Relaxed structures from a DFT study of CH3CNHCH3 adsorbed on Ir(111)

They can include metastable forms and reference structures, such as a clean host or a free molecule. Learned potentials proposed many of the starting structures, and made any amorphous part.

A slab (C3H7Ir96N), relaxed in rev-vdW-DF2 with the first 64 atoms held:
107
Lattice="10.9144 0 0 -5.4572 9.4522 0 0 0 30" pbc="T T F"
Ir 1.364 0.788 6
Ir 4.093 0.788 6
Ir 6.822 0.788 6
Ir 9.55 0.788 6
Ir 0 3.151 6
Ir 2.729 3.151 6
Ir 5.457 3.151 6
Ir 8.186 3.151 6
Ir -1.364 5.514 6
Ir 1.364 5.514 6
Ir 4.093 5.514 6
Ir 6.822 5.514 6
Ir -2.729 7.877 6
Ir 0 7.877 6
Ir 2.729 7.877 6
Ir 5.457 7.877 6
Ir 0 0 8.228
Ir 2.729 0 8.228
Ir 5.457 0 8.228
Ir 8.186 0 8.228
Ir -1.364 2.363 8.228
Ir 1.364 2.363 8.228
Ir 4.093 2.363 8.228
Ir 6.822 2.363 8.228
Ir -2.729 4.726 8.228
Ir 0 4.726 8.228
Ir 2.729 4.726 8.228
Ir 5.457 4.726 8.228
Ir -4.093 7.089 8.228
Ir -1.364 7.089 8.228
Ir 1.364 7.089 8.228
Ir 4.093 7.089 8.228
Ir 0 1.575 10.456
Ir 2.729 1.575 10.456
Ir 5.457 1.575 10.456
Ir 8.186 1.575 10.456
Ir -1.364 3.938 10.456
Ir 1.364 3.938 10.456
Ir 4.093 3.938 10.456
Ir 6.822 3.938 10.456
Ir -2.729 6.301 10.456
Ir 0 6.301 10.456
Ir 2.729 6.301 10.456
Ir 5.457 6.301 10.456
Ir -4.093 8.665 10.456
Ir -1.364 8.665 10.456
Ir 1.364 8.665 10.456
Ir 4.093 8.665 10.456
Ir 1.364 0.788 12.684
Ir 4.093 0.788 12.684
Ir 6.822 0.788 12.684
Ir 9.55 0.788 12.684
Ir 0 3.151 12.684
Ir 2.729 3.151 12.684
Ir 5.457 3.151 12.684
Ir 8.186 3.151 12.684
Ir -1.364 5.514 12.684
Ir 1.364 5.514 12.684
Ir 4.093 5.514 12.684
Ir 6.822 5.514 12.684
Ir -2.729 7.877 12.684
Ir 0 7.877 12.684
Ir 2.729 7.877 12.684
Ir 5.457 7.877 12.684
Ir 0.001 0.007 14.893
Ir 8.185 0.001 14.909
Ir -1.354 2.374 14.91
Ir 1.367 2.375 14.917
Ir 4.096 2.36 14.899
Ir 6.832 2.362 14.9
Ir -2.716 4.724 14.901
Ir -0.005 4.728 14.901
Ir 2.717 4.716 14.917
Ir 5.46 4.724 14.904
Ir -4.088 7.087 14.896
Ir -1.355 7.079 14.903
Ir 1.359 7.075 14.909
Ir 4.086 7.084 14.895
Ir 0.006 9.443 14.899
Ir -2.725 9.451 14.905
Ir 0.007 1.548 17.075
Ir 2.754 1.548 17.084
Ir 5.474 1.566 17.082
Ir 8.2 1.581 17.088
Ir 1.419 3.911 17.133
Ir 4.131 3.93 17.081
Ir 6.831 3.928 17.084
Ir -2.764 6.322 17.061
Ir 2.757 6.31 17.07
Ir 5.459 6.301 17.081
Ir 1.365 8.649 17.087
Ir -4.093 8.664 17.081
Ir -1.351 8.661 17.085
Ir 4.101 8.661 17.081
Ir -1.365 3.947 17.197
Ir -0.007 6.295 17.204
C -0.457 4.984 18.768
N 0.777 4.226 19.136
H 0.502 3.299 19.493
H -2.206 5.888 19.659
H 1.954 5.871 19.737
C -1.257 5.429 19.973
H 2.625 4.262 20.145
C 1.708 4.862 20.099
H -1.494 4.565 20.622
H -0.706 6.177 20.568
H 1.243 4.923 21.095

A slab (C3H7Ir96N), relaxed in rev-vdW-DF2 with the first 64 atoms held:
107
Lattice="10.9144 0 0 -5.4572 9.4522 0 0 0 30" pbc="T T F"
Ir 1.364 0.788 6
Ir 4.093 0.788 6
Ir 6.822 0.788 6
Ir 9.55 0.788 6
Ir 0 3.151 6
Ir 2.729 3.151 6
Ir 5.457 3.151 6
Ir 8.186 3.151 6
Ir -1.364 5.514 6
Ir 1.364 5.514 6
Ir 4.093 5.514 6
Ir 6.822 5.514 6
Ir -2.729 7.877 6
Ir 0 7.877 6
Ir 2.729 7.877 6
Ir 5.457 7.877 6
Ir 0 0 8.228
Ir 2.729 0 8.228
Ir 5.457 0 8.228
Ir 8.186 0 8.228
Ir -1.364 2.363 8.228
Ir 1.364 2.363 8.228
Ir 4.093 2.363 8.228
Ir 6.822 2.363 8.228
Ir -2.729 4.726 8.228
Ir 0 4.726 8.228
Ir 2.729 4.726 8.228
Ir 5.457 4.726 8.228
Ir -4.093 7.089 8.228
Ir -1.364 7.089 8.228
Ir 1.364 7.089 8.228
Ir 4.093 7.089 8.228
Ir 0 1.575 10.456
Ir 2.729 1.575 10.456
Ir 5.457 1.575 10.456
Ir 8.186 1.575 10.456
Ir -1.364 3.938 10.456
Ir 1.364 3.938 10.456
Ir 4.093 3.938 10.456
Ir 6.822 3.938 10.456
Ir -2.729 6.301 10.456
Ir 0 6.301 10.456
Ir 2.729 6.301 10.456
Ir 5.457 6.301 10.456
Ir -4.093 8.665 10.456
Ir -1.364 8.665 10.456
Ir 1.364 8.665 10.456
Ir 4.093 8.665 10.456
Ir 1.364 0.788 12.684
Ir 4.093 0.788 12.684
Ir 6.822 0.788 12.684
Ir 9.55 0.788 12.684
Ir 0 3.151 12.684
Ir 2.729 3.151 12.684
Ir 5.457 3.151 12.684
Ir 8.186 3.151 12.684
Ir -1.364 5.514 12.684
Ir 1.364 5.514 12.684
Ir 4.093 5.514 12.684
Ir 6.822 5.514 12.684
Ir -2.729 7.877 12.684
Ir 0 7.877 12.684
Ir 2.729 7.877 12.684
Ir 5.457 7.877 12.684
Ir -1.356 2.365 14.901
Ir 1.367 2.368 14.906
Ir 4.097 2.361 14.9
Ir 6.827 2.36 14.899
Ir -2.716 4.727 14.898
Ir 0.006 4.742 14.918
Ir 2.726 4.727 14.896
Ir 5.462 4.724 14.9
Ir -4.085 7.088 14.902
Ir -1.347 7.08 14.916
Ir 1.355 7.078 14.919
Ir 4.093 7.087 14.902
Ir -2.721 9.445 14.906
Ir 0.004 9.442 14.896
Ir 2.733 9.445 14.899
Ir -5.453 9.45 14.901
Ir 0.013 1.567 17.083
Ir 2.744 1.568 17.083
Ir 5.471 1.571 17.081
Ir 8.201 1.569 17.088
Ir -1.362 3.922 17.072
Ir 1.389 3.919 17.083
Ir 4.107 3.932 17.084
Ir 6.832 3.929 17.079
Ir -2.732 6.293 17.076
Ir 2.766 6.289 17.074
Ir 5.473 6.294 17.084
Ir -4.083 8.66 17.085
Ir -1.354 8.671 17.083
Ir 1.379 8.68 17.071
Ir 4.108 8.659 17.085
Ir 0.013 6.292 17.313
C 0.089 6.305 19.291
H 1.693 7.505 19.355
H -1.612 5.003 19.585
N 1.022 6.99 19.942
C -0.87 5.556 20.172
H -0.322 4.842 20.811
H -1.403 6.259 20.837
C 1.19 7.093 21.386
H 2.056 7.734 21.581
H 1.37 6.105 21.835
H 0.302 7.54 21.858
